Relaxed surfaces of Hf2Ni3P3 (Pnma)

Miller indices refer to the conventional cell with roughly a = 12.2 Å, b = 3.6 Å, c = 9.9 Å. A slab's termination, or an adsorbate's site, needn't be the most stable one. Unless it was free, the lattice is the bulk crystal's, which may come from another functional.

A (001) slab (16 Hf, 24 Ni and 24 P atoms), relaxed in r2SCAN:
64
Lattice="3.5913 0 0 0 12.2116 0 0 0 33.8118" pbc="T T F"
P 2.693 10.56 7.405
P 0.898 4.893 7.978
Hf 0.898 8.774 7.962
Ni 2.693 6.289 8.119
Ni 0.898 2.693 8.448
Hf 0.898 12.082 8.53
P 2.693 1.724 9.076
Ni 2.693 4.077 9.275
P 2.693 7.863 9.636
Ni 2.693 10.194 9.698
Hf 0.898 6.043 10.356
Ni 0.898 8.785 10.648
Ni 2.693 0.309 10.894
P 0.898 11.022 10.863
Hf 0.898 2.549 11.15
P 2.693 4.533 11.421
P 0.898 7.663 12.51
Hf 2.693 9.674 12.655
Ni 0.898 12.014 12.845
P 2.693 1.243 12.907
Ni 2.693 3.433 13.285
Hf 2.693 6.147 13.575
Ni 0.898 2.001 14.158
P 0.898 4.321 14.308
P 0.898 10.45 14.52
Ni 0.898 8.12 14.688
Hf 2.693 0.058 15.254
Ni 2.693 9.572 15.561
P 2.693 7.351 15.891
Ni 0.898 5.883 15.959
Hf 2.693 3.531 16.18
P 0.898 1.543 16.363
P 2.693 10.669 17.448
Hf 0.898 8.68 17.632
P 0.898 4.86 17.921
Ni 2.693 6.328 17.852
Ni 0.898 2.64 18.25
Hf 0.898 12.154 18.558
Ni 2.693 4.092 19.124
P 2.693 1.762 19.292
P 2.693 7.89 19.504
Ni 2.693 10.211 19.654
Hf 0.898 6.065 20.237
Ni 0.898 8.779 20.527
P 0.898 10.969 20.905
Ni 2.693 0.198 20.967
Hf 0.898 2.538 21.156
P 2.693 4.548 21.301
P 0.898 7.678 22.391
Hf 2.693 9.662 22.662
P 2.693 1.189 22.949
Ni 0.898 11.903 22.918
Ni 2.693 3.426 23.164
Hf 2.693 6.169 23.456
Ni 0.898 2.018 24.114
P 0.898 4.349 24.176
Ni 0.898 8.134 24.537
P 0.898 10.488 24.735
Hf 2.693 0.13 25.282
Ni 2.693 9.519 25.364
Ni 0.898 5.923 25.693
Hf 2.693 3.438 25.85
P 2.693 7.319 25.834
P 0.898 1.652 26.407

A (102) slab (24 Hf, 36 Ni and 36 P atoms), relaxed in r2SCAN:
96
Lattice="3.5913 0 0 0 26.3735 0 0 0 30.1416" pbc="T T F"
P 0.898 24.21 7.921
Hf 2.693 26.052 7.876
P 0.898 1.342 8.677
Hf 2.693 6.916 8.964
Hf 2.693 3.243 9.054
P 0.898 5.087 9.051
Ni 2.693 9.919 9.34
P 0.898 8.741 9.44
Ni 2.693 14.239 9.403
Hf 2.693 23.268 9.558
P 2.693 12.062 9.773
P 0.898 15.395 9.844
Ni 2.693 16.591 9.928
Ni 0.898 25.481 9.887
Ni 2.693 0.775 10.234
Ni 2.693 20.657 10.5
Ni 0.898 13.192 10.599
Ni 0.898 6.803 10.823
P 0.898 21.776 10.76
P 2.693 18.501 10.911
Ni 2.693 8.391 11.257
Hf 0.898 10.675 11.333
P 2.693 25.173 11.262
P 2.693 2.552 11.476
Ni 0.898 17.109 11.511
Ni 0.898 19.663 11.806
Hf 0.898 4.364 11.93
Ni 0.898 23.772 11.882
P 2.693 6.299 12.038
Hf 2.693 14.83 12.17
Hf 0.898 0.707 12.41
P 0.898 12.95 12.759
P 2.693 9.734 12.964
Hf 2.693 21.783 12.992
Hf 0.898 7.766 13.531
Hf 2.693 18.239 13.548
Ni 2.693 24.968 13.457
P 0.898 16.275 13.575
Ni 2.693 2.916 13.664
P 0.898 20.046 13.968
Ni 2.693 5.484 14.132
P 0.898 23.655 14.076
P 2.693 0.687 14.394
Hf 2.693 11.994 14.361
P 0.898 4.091 14.524
Ni 0.898 14.195 14.638
Ni 2.693 15.857 14.874
Ni 0.898 1.902 15.036
Ni 2.693 9.368 15.106
Ni 0.898 21.786 15.268
Ni 2.693 23.448 15.504
P 2.693 7.178 15.617
P 0.898 10.582 15.747
Hf 0.898 25.649 15.781
Ni 0.898 5.786 16.009
P 2.693 13.988 16.066
P 2.693 17.597 16.174
Ni 0.898 8.353 16.477
Hf 2.693 3.504 16.61
Hf 0.898 19.403 16.594
P 2.693 21.368 16.566
Ni 0.898 12.675 16.684
Hf 0.898 15.859 17.15
P 0.898 1.535 17.178
P 2.693 24.692 17.382
Hf 2.693 10.562 17.732
Hf 0.898 22.813 17.971
P 0.898 4.971 18.104
Hf 2.693 6.905 18.212
Ni 2.693 13.871 18.259
Ni 2.693 17.979 18.336
Ni 2.693 20.534 18.631
P 0.898 8.717 18.665
Hf 2.693 0.594 18.808
Ni 0.898 2.879 18.884
P 0.898 12.47 18.879
P 0.898 19.142 19.23
Ni 2.693 4.466 19.318
P 2.693 15.867 19.381
Ni 2.693 24.451 19.542
Ni 0.898 16.986 19.642
Ni 0.898 10.494 19.907
Ni 0.898 21.052 20.214
Ni 2.693 12.162 20.254
P 2.693 22.248 20.298
P 0.898 25.581 20.368
Hf 0.898 14.375 20.583
P 2.693 2.528 20.701
Ni 0.898 23.403 20.739
Ni 0.898 1.35 20.802
P 2.693 6.182 21.091
Hf 0.898 8.027 21.088
Hf 0.898 4.353 21.178
P 2.693 9.927 21.465
P 2.693 13.432 22.221
Hf 0.898 11.59 22.265

A (103) slab (32 Hf, 48 Ni and 48 P atoms), relaxed in r2SCAN:
128
Lattice="3.5913 0 0 0 37.9628 0 0 0 29.2843" pbc="T T F"
Ni 2.693 32.429 7.984
P 0.898 31.03 8.072
P 0.898 8.867 8.229
Hf 2.693 10.704 8.406
Ni 2.693 36.71 8.463
P 2.693 34.515 8.582
P 2.693 24.63 9.107
Ni 0.898 29.065 9.067
P 0.898 37.799 9.067
Ni 2.693 1.016 9.285
P 0.898 12.276 9.385
Ni 0.898 35.529 9.529
Ni 2.693 30.595 9.562
Hf 2.693 7.723 9.734
Hf 0.898 26.382 9.817
P 2.693 28.313 9.933
Hf 0.898 32.88 9.942
Hf 2.693 14.112 9.993
Hf 0.898 23.003 10.072
P 0.898 15.97 10.188
Hf 2.693 17.841 10.212
Ni 2.693 5.005 10.347
Ni 0.898 9.879 10.335
P 2.693 2.805 10.48
P 0.898 6.087 10.74
P 0.898 19.628 10.786
Ni 2.693 20.788 10.826
Ni 0.898 1.343 10.917
Ni 2.693 11.502 10.862
Hf 2.693 36.947 11.287
Ni 2.693 24.913 11.408
P 2.693 31.719 11.437
Ni 0.898 3.846 11.508
P 0.898 34.992 11.631
P 2.693 9.414 11.654
Hf 0.898 29.703 11.705
P 2.693 22.678 11.962
Ni 0.898 7.931 12.099
Ni 0.898 17.389 12.069
Ni 2.693 27.454 12.051
P 2.693 13.114 12.308
P 0.898 26.027 12.346
Ni 2.693 18.971 12.59
Ni 0.898 23.804 12.655
P 0.898 0.251 12.853
Hf 2.693 5.818 12.954
Hf 0.898 11.172 13.019
Hf 0.898 14.853 12.963
Hf 2.693 2.217 13.067
Hf 0.898 21.11 13.128
Hf 2.693 33.828 13.09
P 2.693 16.783 13.244
Ni 2.693 31.119 13.527
Ni 0.898 36.011 13.638
P 0.898 3.968 13.698
P 2.693 28.903 13.742
Ni 2.693 8.942 13.804
Ni 0.898 27.486 14.033
Ni 2.693 37.639 14.087
P 0.898 7.561 14.264
P 0.898 32.267 14.292
Hf 2.693 25.197 14.383
Ni 2.693 13.23 14.525
P 2.693 19.955 14.55
P 0.898 23.227 14.735
Ni 0.898 29.952 14.759
Hf 0.898 17.985 14.901
P 2.693 10.915 14.992
P 2.693 35.622 15.02
Ni 0.898 5.543 15.198
Ni 2.693 15.696 15.251
P 0.898 14.279 15.542
Ni 0.898 34.241 15.48
P 2.693 1.252 15.586
Ni 2.693 7.171 15.646
Ni 0.898 12.063 15.757
P 0.898 26.399 16.041
Hf 0.898 3.002 16.217
Hf 0.898 9.354 16.194
Hf 2.693 22.072 16.157
Hf 2.693 28.329 16.321
Hf 2.693 32.01 16.265
Hf 0.898 37.364 16.33
P 2.693 4.968 16.431
Ni 2.693 19.378 16.629
Ni 0.898 24.211 16.694
P 2.693 17.155 16.938
P 0.898 30.068 16.976
Ni 0.898 15.728 17.233
Ni 2.693 25.793 17.215
Ni 2.693 35.251 17.186
P 0.898 20.504 17.322
Hf 2.693 13.479 17.58
P 0.898 33.769 17.63
P 2.693 8.19 17.653
Ni 2.693 1.373 17.776
P 0.898 11.463 17.847
Ni 0.898 18.269 17.876
Hf 0.898 6.236 17.998
Ni 2.693 3.876 18.368
Ni 0.898 31.68 18.422
Ni 0.898 22.394 18.459
P 2.693 23.554 18.499
P 2.693 37.095 18.544
P 0.898 2.414 18.805
Ni 0.898 0.214 18.937
Ni 2.693 33.303 18.949
Hf 0.898 25.341 19.073
P 2.693 27.212 19.096
Hf 2.693 20.179 19.213
Hf 2.693 10.302 19.342
Hf 0.898 29.071 19.291
P 0.898 14.869 19.351
Hf 2.693 16.8 19.468
Hf 0.898 35.459 19.551
Ni 0.898 12.587 19.722
Ni 2.693 7.653 19.755
P 2.693 30.906 19.9
Ni 0.898 4.203 19.999
P 2.693 5.383 20.217
Ni 2.693 14.117 20.218
P 0.898 18.552 20.177
P 0.898 8.667 20.702
Ni 0.898 6.472 20.821
Hf 0.898 32.478 20.879
P 2.693 34.315 21.055
P 2.693 12.152 21.212
Ni 0.898 10.754 21.3

A (100) slab (8 Hf, 12 Ni and 12 P atoms), relaxed in r2SCAN:
32
Lattice="3.5913 0 0 0 9.9534 0 0 0 26.4064" pbc="T T F"
Ni 0.898 1.473 7.647
Hf 0.898 4.336 8.091
P 2.693 2.517 8.165
Ni 0.898 7.208 8.306
P 0.898 9.401 8.516
P 2.693 6.072 8.666
Ni 2.693 4.002 10.03
Hf 2.693 8.358 10.058
Hf 0.898 1.554 10.157
Ni 0.898 5.853 10.455
P 0.898 3.888 11.419
P 2.693 0.512 11.679
P 0.898 7.564 11.886
Ni 2.693 2.646 12.207
Hf 2.693 5.663 12.717
Ni 2.693 8.582 12.79
Ni 0.898 3.605 13.616
Hf 0.898 0.686 13.689
Ni 0.898 7.623 14.199
P 2.693 2.587 14.52
P 0.898 5.488 14.728
P 2.693 8.865 14.988
Ni 2.693 0.876 15.951
Hf 2.693 6.531 16.25
Hf 0.898 3.382 16.348
Ni 0.898 8.979 16.377
P 0.898 1.095 17.741
P 2.693 4.424 17.89
Ni 2.693 2.231 18.101
P 0.898 7.494 18.241
Hf 2.693 9.312 18.315
Ni 2.693 6.449 18.759
